Relaxed surfaces of Cs2WSe4 (Pnma)

Miller indices refer to the conventional cell with roughly a = 10.3 Å, b = 7.5 Å, c = 13.1 Å. A slab's termination, or an adsorbate's site, needn't be the most stable one. Unless it was free, the lattice is the bulk crystal's, which may come from another functional.

A (001) slab (8 Cs, 16 Se and 4 W atoms), relaxed in r2SCAN+rVV10:
28
Lattice="7.4574 0 0 0 10.3553 0 0 0 27.1792" pbc="T T F"
Cs 1.864 5.619 8.096
Se 0.016 8.69 8.32
Se 3.712 8.69 8.32
Se 5.593 5.41 8.888
Se 1.864 2.165 9.058
Cs 5.593 1.474 9.18
W 5.593 7.719 9.243
W 1.864 2.644 11.327
Se 5.593 8.203 11.517
Cs 1.864 8.749 11.649
Se 1.864 4.938 11.71
Se 0.002 1.691 12.312
Se 3.727 1.691 12.312
Cs 5.593 4.805 12.488
Cs 5.593 9.982 14.691
Se 0.002 6.868 14.867
Se 3.727 6.868 14.867
Cs 1.864 3.571 15.53
Se 1.864 10.116 15.469
Se 5.593 3.026 15.662
W 1.864 7.822 15.853
W 5.593 2.541 17.936
Cs 5.593 6.652 17.999
Se 1.864 7.342 18.121
Se 5.593 0.232 18.291
Se 0.016 3.512 18.86
Se 3.712 3.512 18.86
Cs 1.864 0.441 19.083

A (210) slab (24 Cs, 48 Se and 12 W atoms), relaxed in r2SCAN+rVV10:
84
Lattice="13.0927 0 0 0 18.1571 0 0 0 30.7587" pbc="T T F"
Se 8.949 5.013 8.3
Se 10.69 14.092 8.3
Se 5.525 6.088 9.542
Se 1.021 15.167 9.542
Cs 8.542 1.762 9.698
Cs 11.098 10.84 9.698
W 7.772 5.978 10.034
W 11.868 15.056 10.034
Se 4.994 1.288 10.383
Se 8.599 8.122 10.384
Se 1.553 10.366 10.383
Se 11.04 17.201 10.384
Cs 11.701 5.591 10.952
Cs 7.938 14.669 10.952
Cs 1.395 0.199 11.437
Cs 5.151 9.278 11.437
Se 1.986 6.917 11.906
Se 4.56 15.996 11.906
Se 8.092 4.707 11.98
Se 11.548 13.785 11.98
W 1.078 9.025 12.214
W 5.469 18.104 12.214
Se 11.13 2.074 12.386
Se 8.509 11.152 12.386
Cs 4.524 4.301 12.498
Se 11.875 8.851 12.514
Cs 2.022 13.38 12.498
Se 7.764 17.93 12.514
Se 1.31 3.213 13.869
Se 5.236 12.292 13.869
Cs 8.72 7.786 13.967
Cs 10.92 16.865 13.967
Se 4.554 0.907 14.107
Se 1.992 9.986 14.107
W 12.127 3.005 14.253
W 7.512 12.083 14.253
Se 11.211 5.099 14.602
Se 5.156 7.402 14.643
Se 8.428 14.177 14.602
Se 1.39 16.48 14.643
Cs 7.972 2.501 15.079
Cs 11.667 11.58 15.079
Cs 1.426 6.577 15.68
Cs 5.121 15.656 15.68
Se 11.702 1.677 16.115
Se 7.937 10.755 16.115
Se 4.665 3.98 16.156
Se 1.882 13.058 16.156
W 5.58 6.074 16.506
W 0.966 15.152 16.506
Se 11.101 8.171 16.652
Se 8.538 17.25 16.652
Cs 2.173 1.292 16.792
Cs 4.373 10.371 16.792
Se 7.856 5.865 16.89
Se 11.783 14.944 16.89
Se 5.328 0.227 18.245
Se 1.218 9.306 18.245
Cs 11.07 4.777 18.261
Cs 8.569 13.856 18.261
Se 4.584 7.005 18.372
Se 1.963 16.083 18.372
W 7.624 0.053 18.544
W 12.015 9.132 18.544
Se 1.545 4.372 18.779
Se 5.001 13.45 18.779
Se 8.533 2.161 18.853
Se 11.107 11.24 18.853
Cs 7.942 8.88 19.322
Cs 11.698 17.958 19.322
Cs 5.154 3.488 19.806
Cs 1.392 12.566 19.806
Se 2.053 0.956 20.374
Se 11.54 7.791 20.375
Se 4.493 10.035 20.374
Se 8.099 16.869 20.375
W 1.225 3.101 20.725
W 5.321 12.179 20.725
Cs 1.995 7.317 21.061
Cs 4.551 16.395 21.061
Se 12.071 2.99 21.217
Se 7.568 12.069 21.217
Se 2.402 4.065 22.458
Se 4.144 13.144 22.458

A (102) slab (16 Cs, 32 Se and 8 W atoms), relaxed in r2SCAN+rVV10:
56
Lattice="7.4574 0 0 0 24.5019 0 0 0 27.9945" pbc="T T F"
Cs 5.593 21.307 8.488
Se 1.864 21.83 8.535
Se 5.593 10.099 8.928
Cs 1.864 10.867 9.574
Cs 1.864 0.691 9.68
Se 5.593 6.373 9.778
Se 5.593 0.096 10.212
Cs 1.864 6.139 10.414
Se 3.744 13.9 10.447
Se 7.442 13.9 10.447
W 5.593 8.535 10.62
W 1.864 20.973 10.711
Se 0.008 19.653 11.047
Se 3.721 19.653 11.047
Se 0.016 3.16 11.511
Se 3.713 3.16 11.511
W 5.593 1.842 11.765
W 1.864 14.199 11.758
Cs 5.593 16.601 11.913
Se 0.01 8.832 11.962
Se 3.719 8.832 11.962
Se 1.864 22.691 12.281
Se 1.864 16.312 12.716
Cs 5.593 22.12 12.957
Cs 5.593 12.03 13.153
Se 1.864 12.544 13.402
Cs 5.593 5.666 13.649
Se 5.593 1.016 13.925
Se 1.864 5.98 14.07
Cs 1.864 1.331 14.345
Se 5.593 18.954 14.592
Cs 1.864 19.468 14.841
Cs 1.864 9.378 15.038
Se 5.593 15.186 15.278
Se 5.593 8.807 15.714
Se 3.739 22.666 16.033
Se 7.447 22.666 16.033
Cs 1.864 14.897 16.082
W 1.864 5.155 16.229
W 5.593 17.299 16.236
Se 3.744 3.837 16.484
Se 7.442 3.837 16.484
Se 3.737 11.846 16.947
Se 7.449 11.846 16.947
W 5.593 10.525 17.284
W 1.864 22.963 17.374
Se 0.016 17.599 17.548
Se 3.713 17.599 17.548
Cs 5.593 0.857 17.58
Se 1.864 6.9 17.782
Se 1.864 0.623 18.217
Cs 5.593 6.305 18.314
Cs 5.593 20.632 18.421
Se 1.864 21.399 19.067
Se 5.593 9.668 19.46
Cs 1.864 10.191 19.506

A (010) slab (16 Cs, 32 Se and 8 W atoms), relaxed in r2SCAN+rVV10:
56
Lattice="10.3553 0 0 0 13.0927 0 0 0 31.3156" pbc="T T F"
Se 1.712 8.669 8.324
Se 6.89 10.97 8.324
Se 7.221 1.242 10.024
Se 2.043 5.305 10.024
Cs 0.28 2.186 10.128
Cs 5.457 4.36 10.128
W 2.57 7.565 10.138
W 7.748 12.074 10.138
Se 4.873 7.88 10.249
Cs 8.751 8.18 10.165
Cs 3.574 11.459 10.165
Se 10.051 11.759 10.249
Se 3.497 1.823 11.745
Se 8.675 4.723 11.745
Se 1.598 8.471 12.054
Se 6.776 11.168 12.054
W 2.567 1.017 13.712
Se 0.283 1.455 13.748
Se 5.461 5.091 13.748
W 7.745 5.529 13.712
Cs 6.807 1.343 13.768
Cs 1.63 5.203 13.768
Se 8.149 7.8 13.846
Se 2.971 11.839 13.846
Cs 4.721 8.681 13.85
Cs 9.899 10.958 13.85
Se 3.567 2.053 15.516
Se 8.744 4.493 15.516
Se 1.611 8.6 15.799
Se 6.788 11.039 15.799
Se 7.384 1.254 17.47
Cs 0.457 2.135 17.465
Cs 5.634 4.411 17.465
Se 2.206 5.293 17.47
Cs 8.726 7.889 17.547
Cs 3.548 11.75 17.547
W 2.61 7.564 17.604
Se 4.894 8.002 17.567
Se 10.072 11.638 17.567
W 7.788 12.075 17.604
Se 3.579 1.924 19.262
Se 8.757 4.622 19.262
Se 1.68 8.37 19.57
Se 6.858 11.269 19.57
Se 0.304 1.334 21.067
Se 5.482 5.213 21.067
W 2.608 1.018 21.177
Cs 6.781 1.634 21.151
Cs 1.604 4.913 21.151
W 7.785 5.528 21.177
Cs 4.898 8.732 21.188
Cs 10.075 10.907 21.188
Se 8.312 7.788 21.291
Se 3.134 11.851 21.291
Se 3.465 2.123 22.991
Se 8.643 4.424 22.991

A (111) slab (16 Cs, 32 Se and 8 W atoms), relaxed in r2SCAN+rVV10:
56
Lattice="12.761 0 0 4.358 14.4236 0 0 0 27.3313" pbc="T T F"
Se 1.75 1.775 8.098
Cs 5.219 1.268 8.626
Cs 2.672 5.411 8.649
Se 5.149 8.378 9.181
Se 14.162 8.956 9.192
Cs 6.27 11.931 9.456
Se 10.023 12.445 9.816
Se 9.329 8.768 10.158
Cs 13.596 12.396 10.226
W 1.248 1.606 10.357
Se 5.612 4.312 10.396
W 3.312 8.821 10.509
Se 12.16 0.265 10.675
Se 8.018 1.343 10.716
Se 9.311 4.877 10.941
Se 13.582 3.714 11.224
W 9.731 10.704 11.328
W 7.541 3.499 11.419
Se 3.058 0.654 11.477
Cs 12.111 7.065 11.651
Se 3.645 10.797 11.675
Se 3.052 7.091 12.033
Cs 6.787 7.463 12.515
Se 7.881 11.173 12.646
Se 11.606 10.506 12.691
Cs 3.602 3.685 13.469
Cs 10.941 2.701 13.645
Se 14.259 13.493 13.615
Se 7.218 3.469 13.716
Cs 10.536 14.262 13.686
Cs 5.114 13.278 13.862
Se 9.871 6.457 14.64
Se 13.596 5.789 14.685
Cs 14.69 9.499 14.817
Se 5.664 9.871 15.298
Se 5.071 6.166 15.656
Cs 9.366 9.897 15.68
Se 1.3 1.885 15.854
W 13.936 13.463 15.912
W 11.746 6.258 16.004
Se 7.895 13.249 16.108
Se 12.166 12.085 16.39
Se 9.101 1.196 16.615
Se 4.959 2.274 16.657
W 5.404 8.141 16.823
Se 15.865 12.651 16.936
W 3.11 0.933 16.974
Cs 7.881 4.567 17.105
Se 12.148 8.195 17.174
Se 11.454 4.517 17.515
Cs 2.446 5.032 17.875
Se 7.315 8.007 18.14
Se 3.567 8.585 18.151
Cs 11.9 1.271 18.705
Cs 6.044 11.551 18.682
Se 2.608 0.764 19.233

A (100) slab (8 Cs, 16 Se and 4 W atoms), relaxed in r2SCAN+rVV10:
28
Lattice="7.4574 0 0 0 13.0927 0 0 0 26.1159" pbc="T T F"
Se 5.593 11.287 8.206
Cs 1.864 11.082 8.392
Se 3.733 4.651 9.475
Se 7.453 4.651 9.475
Cs 5.593 7.89 9.821
Se 1.864 7.917 10.004
Se 5.593 1.327 10.351
W 1.864 5.615 10.408
W 5.593 12.117 10.39
Cs 1.864 1.569 11.382
Se 0.021 11.361 11.51
Se 3.708 11.361 11.51
Cs 5.593 4.305 12.619
Se 1.864 5.192 12.709
Se 5.593 7.9 13.407
Cs 1.864 8.788 13.497
Se 3.749 1.732 14.606
Se 7.437 1.732 14.606
Cs 5.593 11.524 14.734
W 1.864 0.976 15.726
W 5.593 7.478 15.708
Se 1.864 11.766 15.765
Se 5.593 5.176 16.112
Cs 1.864 5.203 16.295
Se 0.004 8.442 16.641
Se 3.725 8.442 16.641
Cs 5.593 2.011 17.724
Se 1.864 1.806 17.91
